Relaxed crystal structures

MnFe8 (Fmmm), relaxed in r2SCAN:
{"group": "Fmmm", "cell": {"a": 2.905, "b": 4.058, "c": 36.381}, "sites": [["Mn", "4a", 0, 0, 0], ["Fe", "8i", 0, 0, 0.1118], ["Fe", "8i", 0, 0, 0.2224], ["Fe", "8i", 0, 0, 0.3329], ["Fe", "8i", 0, 0, 0.4433]]}
